Relaxed surfaces of CsLi2TlTiO4 (P1)

Miller indices refer to the conventional cell with roughly a = 5.6 Å, b = 5.8 Å, c = 9.4 Å, alpha = 93.4°, beta = 106.5°, gamma = 96.0°. A slab's termination, or an adsorbate's site, needn't be the most stable one. Unless it was free, the lattice is the bulk crystal's, which may come from another functional.

A (001) slab (8 Cs, 16 Li, 32 O, 8 Ti and 8 Tl atoms), relaxed in r2SCAN+rVV10 with the first 36 atoms held:
72
Lattice="7.6593 0 0 0.2456 8.525 0 0 0 34.4519" pbc="T T F"
Li 3.74 3.645 13.191
Li 7.692 7.908 13.191
Li 2.296 0.01 13.29
Li 6.248 4.273 13.29
O 2.711 1.988 13.357
O 6.663 6.25 13.357
O 7.725 3.103 13.531
O 4.019 7.366 13.531
Ti 1.239 2.047 14.473
Ti 5.191 6.309 14.473
O 0.725 0.311 14.56
O 4.677 4.573 14.56
Cs 5.277 1.458 14.793
Cs 1.57 5.721 14.793
O 1.646 2.729 16.082
O 5.599 6.992 16.082
Cs 6.888 4.144 17.16
Cs 3.181 8.407 17.16
Tl 3.349 3.827 17.292
Tl 7.301 8.09 17.292
O 5.425 1.197 18.011
O 1.719 5.459 18.011
Ti 5.537 1.751 19.722
Ti 1.83 6.013 19.722
O 6.027 3.461 19.791
O 2.32 7.724 19.791
Tl 1.629 2.674 20.035
Tl 5.581 6.937 20.035
O 3.969 1.807 20.725
O 0.263 6.069 20.725
O 6.554 0.607 20.782
O 2.847 4.87 20.782
Li 4.441 3.792 20.903
Li 0.734 8.054 20.903
Li 2.932 0.217 21.052
Li 6.884 4.479 21.052
Cs 1.628 2.272 8.086
Tl 3.324 6.746 8.57
O 3.409 4.259 9.155
O 0.9 7.949 9.221
O 4.49 6.368 10.725
Ti 0.389 0.219 10.781
O 0.81 1.972 10.757
Ti 4.062 4.603 10.768
Tl 0.484 5.578 10.758
Tl 4.191 1.235 10.92
O 6.379 0.313 11.677
O 5.203 3.425 11.708
Li 6.858 2.346 11.837
O 2.646 4.676 11.946
Li 5.582 7.238 11.99
O 1.528 7.652 11.976
Li 1.613 3.028 12.061
Li 3.085 6.61 12.054
Li 1.357 5.066 22.107
Li 5.1 0.865 22.183
Li 7.548 1.484 22.221
O 0.357 3.429 22.267
Li 3.855 5.757 22.314
O 1.3 0.286 22.453
O 5.396 4.605 22.554
O 4.204 7.844 22.573
Ti 6.63 3.569 23.451
O 2.206 5.964 23.531
Ti 2.606 7.79 23.513
O 6.097 1.838 23.597
Cs 3.009 2.699 23.685
Cs 6.654 7.13 23.829
O 7.332 4.254 24.979
O 2.496 8.421 25.159
Tl 1.64 5.474 25.745
Cs 0.084 1.498 26.116

A (100) slab (4 Cs, 8 Li, 16 O, 4 Ti and 4 Tl atoms), relaxed in r2SCAN+rVV10 with the first 16 atoms held:
36
Lattice="5.813 0 0 -0.5493 9.3782 0 0 0 25.8566" pbc="T T F"
Li 4.611 5.34 10.914
O 2.515 8.371 10.885
O 2.696 5.391 11.319
O 0.116 6.633 11.368
Tl 5.028 0.004 11.719
O 5.451 3.657 11.708
Tl 3.013 2.767 12.063
Li 0.964 5.023 12.295
Li -0.069 3.218 13.562
Cs 4.052 6.11 13.882
Cs 1.304 8.562 13.956
O 1.11 4.704 14.161
O 3.968 2.754 14.47
O 0.767 1.748 14.564
Li 2.097 2.973 14.872
O 3.961 9.103 15.096
Li 0.598 4.952 8.441
Cs 4.527 7.556 8.543
Cs 2.359 0.835 8.715
O 1.674 6.423 8.795
O 4.663 4.482 9.126
O 1.387 3.41 9.197
Li 2.789 4.61 9.403
O 5.095 1.387 9.632
Ti 5.591 3.106 9.935
Ti 1.734 6.779 10.587
Ti 4.984 1.444 15.312
Ti 1.156 5.169 15.939
O 2.048 6.701 16.13
Li 3.93 3.791 16.369
O 5.301 5.066 16.635
O 2.005 3.699 16.712
O 4.79 2.074 17.052
Tl 3.954 7.563 17.205
Li 0.202 3.404 17.486
Tl 2.589 1.407 17.637

A (010) slab (4 Cs, 8 Li, 16 O, 4 Ti and 4 Tl atoms), relaxed in r2SCAN+rVV10 with the first 16 atoms held:
36
Lattice="5.6488 0 0 2.6624 9.0091 0 0 0 29.6788" pbc="T T F"
O 5.39 2.058 12.445
Ti 1.308 1.138 12.723
Cs 6.717 7.459 12.834
Li 6.462 3.604 13.412
O 3.723 8.616 13.625
O 2.318 2.349 13.687
Tl 3.753 4.675 13.944
O 5.944 4.099 15.2
Cs 4.402 1.067 15.402
Li 1.743 2.688 15.527
O 7.359 6.867 15.643
Tl 4.011 7.598 15.734
Ti 7.014 5.205 16.248
O 2.896 4.151 16.364
Li 4.755 4.077 16.868
O 1.658 1.448 16.965
Tl 4.812 4.989 8.735
O 6.579 3.576 9.561
Cs 5.209 0.143 9.675
O 2.161 6.375 9.866
Li 2.291 2.327 9.961
Ti 2.007 4.753 10.531
O 3.576 3.694 10.586
O 2.291 0.96 11.195
Li 5.431 3.495 11.156
O 6.682 4.776 12.038
Li 3.556 2.278 12.077
O 6.052 5.284 17.757
Li 2.906 2.88 17.954
O 4.767 2.57 18.121
Ti 0.638 1.613 18.438
Cs 6.165 8.004 18.709
Li 5.878 4.033 19.047
O 0.524 0.131 19.488
O 1.589 2.792 19.472
Tl 1.556 1.241 21.286

A (01-1) slab (6 Cs, 12 Li, 24 O, 6 Ti and 6 Tl atoms), relaxed in r2SCAN+rVV10 with the first 18 atoms held:
54
Lattice="5.6488 0 0 -2.3637 10.2403 0 0 0 30.7461" pbc="T T F"
Tl 4.376 1.008 13.253
Li 0.002 8.715 13.445
Cs 1.691 3.935 13.898
O -0.083 6.881 13.938
O -1.446 10.066 13.968
O 1.155 9.455 14.959
O 4.346 4.447 15.203
Ti -1.056 6.221 15.318
Li 3.014 9.11 15.335
Li 1.175 7.516 15.416
Ti 1.988 0.151 15.456
O 3.027 7.138 15.604
O 2.333 1.867 15.889
Tl 4.634 2.419 16.376
O -1.345 9.612 16.73
O -0.045 6.68 16.795
Li -1.55 7.873 17.273
Cs 2.038 4.656 17.494
Tl -0.398 3.598 8.232
Li 2.804 1.16 8.491
Cs 2.261 6.973 8.712
O 1.546 2.568 8.902
O 0.586 9.651 8.936
O 4.182 2.067 9.792
O -0.695 7.226 10.08
Li 4.198 0.042 10.297
Li 0.403 1.587 10.26
Ti 2.64 2.997 10.341
Ti -0.446 9.012 10.262
O -1.993 9.935 10.611
O 2.896 4.747 10.661
Tl -0.433 5.263 11.307
O 1.734 2.184 11.633
O 0.576 9.439 11.734
Li 1.461 0.436 12.227
Cs 2.656 7.468 12.466
Tl 1.382 8.446 18.361
Li -0.631 5.879 18.508
Cs 1.119 1.156 18.926
O -0.765 3.995 18.856
O 3.584 7.261 19.029
O 0.525 6.618 20
O 3.792 1.555 20.333
Ti 4.001 3.353 20.317
Li 2.394 6.321 20.409
Ti -0.983 7.596 20.514
Li 0.606 4.755 20.59
O 2.454 4.299 20.666
O -0.539 9.333 20.806
Tl 1.612 9.802 21.589
O -0.625 3.859 21.723
O 3.666 6.877 21.777
Li 3.71 5.123 22.143
Cs 1.282 1.959 22.501

A (10-1) slab (4 Cs, 8 Li, 16 O, 4 Ti and 4 Tl atoms), relaxed in r2SCAN+rVV10 with the first 13 atoms held:
36
Lattice="5.813 0 0 -1.1545 9.4207 0 0 0 26.664" pbc="T T F"
O 2.696 9.094 11.431
Ti -0.215 6.416 11.612
Cs 2.458 3.782 11.789
O 5.116 4.876 12.416
Li 0.964 9.348 12.442
O -0.362 7.891 12.739
Cs 5.206 1.725 13.126
Tl 3.013 7.363 13.538
O 2.265 0.73 14.157
Li -0.069 8.587 14.512
O 3.065 3.591 14.722
Tl 5.028 4.897 14.83
Ti 2.287 2.109 15.371
Tl 3.978 8.652 7.941
O 1.857 8.24 8.868
O 4.062 1.481 9.184
Tl 0.25 2.574 9.183
Li 0.575 6.944 9.257
Ti 2.974 0.282 9.968
O 4.657 7.102 10.136
Li 2.782 7.24 10.383
O 1.311 0.785 10.603
O 1.361 6.179 10.816
Li 4.635 8.839 11.104
O 3.963 8.601 15.412
Li 2.163 9.142 15.639
O 0.581 2.465 15.883
O 0.805 8.067 16.289
Li 5.252 0.986 16.481
O 3.293 1.378 16.724
Ti -0.898 7.962 16.939
Cs 1.901 5.577 17.082
Li 2.048 0.256 17.6
O 4.59 6.326 17.593
O 0.236 0.011 17.977
Cs 4.895 3.272 18.284

A (001) slab (4 Cs, 8 Li, 16 O, 4 Ti and 4 Tl atoms), relaxed in r2SCAN+rVV10 with the first 18 atoms held:
36
Lattice="5.6488 0 0 -0.6228 5.7795 0 0 0 34.4519" pbc="T T F"
Li -0.297 5.214 13.191
Li 1.499 1.739 13.29
O 0.279 3.35 13.357
O 3.351 2.086 13.531
Ti 4.917 2.278 14.473
O 0.241 0.751 14.56
Cs 2.362 4.939 14.793
O 4.67 3.033 16.082
Cs 2.015 2.137 17.16
Tl 4.958 5.038 17.292
O 2.657 4.879 18.011
Ti 2.312 5.327 19.722
O 1.966 1.039 19.791
Tl 4.7 2.984 20.035
O 1.242 4.181 20.725
O 3.843 5.344 20.782
Li 0.676 0.06 20.903
Li 1.76 2.355 21.052
Cs 4.671 2.908 8.258
O -0.394 5.527 9.152
Ti 5.588 0.359 10.772
O 4.61 1.876 10.776
Tl 1.748 4.025 10.916
O 1.487 0.37 11.85
O 3.877 5.044 11.833
Li 3.332 0.93 11.934
Li 4.426 3.199 12.059
Li 2.664 4.379 22.152
Li 4.485 0.895 22.265
O 3.259 2.476 22.315
O 0.69 1.279 22.515
Ti 2.231 1.501 23.47
O 2.526 5.67 23.634
Cs -0.306 4.002 23.682
O 1.994 2.53 24.919
Tl 2.545 4.581 25.857

A (011) slab (6 Cs, 12 Li, 24 O, 6 Ti and 6 Tl atoms), relaxed in r2SCAN+rVV10 with the first 18 atoms held:
54
Lattice="5.6488 0 0 2.0397 11.1476 0 0 0 29.1893" pbc="T T F"
O 1.658 7.987 12.84
Li 2.916 9.596 12.882
Tl 1.091 1.476 13.238
Li 3.8 0.284 13.335
Tl 1.349 4.903 13.262
O 4.767 9.608 13.304
O 4.697 4.23 13.561
Ti 6.334 8.964 14.018
O 7.344 10.498 14.218
O 3.281 1.631 14.611
Ti 4.352 3.119 14.937
Cs 3.432 6.718 15.5
Li 4.729 0.591 15.619
O 5.882 2.276 15.58
O 6.087 8.118 15.581
Li 2.093 2.473 16.051
O 3.382 3.95 16.179
Cs 3.779 10.286 16.349
Tl 1.609 2.14 7.731
O 2.232 4.439 8.381
Li 3.586 5.915 8.377
Tl 3.787 9.339 8.652
O 5.337 6.304 8.761
Li 6.351 7.928 8.758
O 5.584 0.981 9.087
Ti 1.22 5.538 9.402
O 2.273 7.06 9.494
O 6.007 9.44 9.834
Ti 7.125 10.901 10.272
Cs 4.008 3.217 10.689
Li 1.758 8.317 10.939
O 2.953 9.946 10.929
O 0.948 4.796 11.014
Li 4.825 10.188 11.389
O 4.075 0.5 11.538
Cs 4.341 6.81 11.716
O 4.636 0.187 17.51
Li 5.905 1.857 17.528
Tl 6.227 4.991 17.691
Li 3.19 3.66 17.943
Tl 6.408 8.444 17.884
O 2.115 1.925 17.961
O 4.085 7.773 18.256
Ti 3.664 1.202 18.683
O 4.725 2.73 18.866
O 2.717 5.069 19.218
Ti 3.783 6.589 19.584
Li 4.29 4.152 19.902
O 5.335 5.653 20.069
O 3.318 0.485 20.25
Cs 2.777 10.072 20.397
Li 1.39 6.186 20.478
Cs 1.316 2.676 20.793
O 2.811 7.317 20.858

A (1-11) slab (6 Cs, 12 Li, 24 O, 6 Ti and 6 Tl atoms), relaxed in r2SCAN+rVV10 with the first 22 atoms held:
54
Lattice="7.6593 0 0 1.572 10.6389 0 0 0 27.2313" pbc="T T F"
Li 5.312 4.618 11.784
O 8.384 7.541 11.807
Li 7.447 5.888 11.854
O 4.455 3.007 11.964
Li 2.869 4.123 12.284
O 3.773 5.883 12.493
Tl 7.716 2.79 12.759
O 3.853 0.288 12.916
O 6.418 5.137 13.34
Ti 3.965 2.029 13.369
Cs 2.935 9.503 13.567
O 2.397 2.905 13.861
Ti 4.945 6.109 13.891
Tl 7.056 9.444 13.905
O 5.353 7.833 14.18
Cs 1.324 6.063 14.559
O 4.982 2.308 14.903
Li 6.003 4.018 14.972
Li 1.36 2.326 15.378
Li 3.494 3.596 15.448
O 4.432 5.249 15.401
O 0.502 0.715 15.558
Li 1.42 7.01 8.224
O 0.808 5.269 8.386
Li 6.931 6.452 8.87
O 7.683 8.138 8.992
Tl 3.298 4.974 9.211
Tl 1.598 0.909 9.627
O 7.663 2.544 9.624
O 2.624 7.306 9.721
Ti 7.879 4.316 9.804
Cs 5.354 1.026 9.986
O 6.406 5.28 10.299
Ti 1.241 8.397 10.306
O 1.729 10.109 10.66
Cs 5.171 8.282 10.873
O 1.372 4.638 11.226
Li 2.269 6.367 11.478
Li 6.599 1.826 15.855
O 7.498 3.572 15.97
Tl 3.848 0.534 16.381
O 1.426 8.544 16.492
Ti 1.53 10.331 16.928
O 2.451 2.956 17.01
Cs 6.438 7.504 17.123
O 6.043 0.597 17.393
Ti 0.879 3.881 17.439
O 0.997 5.662 17.709
Tl 2.695 7.235 17.905
Cs 5.029 3.913 18.202
Li 1.718 1.676 18.349
O 0.93 0.033 18.386
O 7.891 2.899 18.791
Li 7.132 1.211 18.877
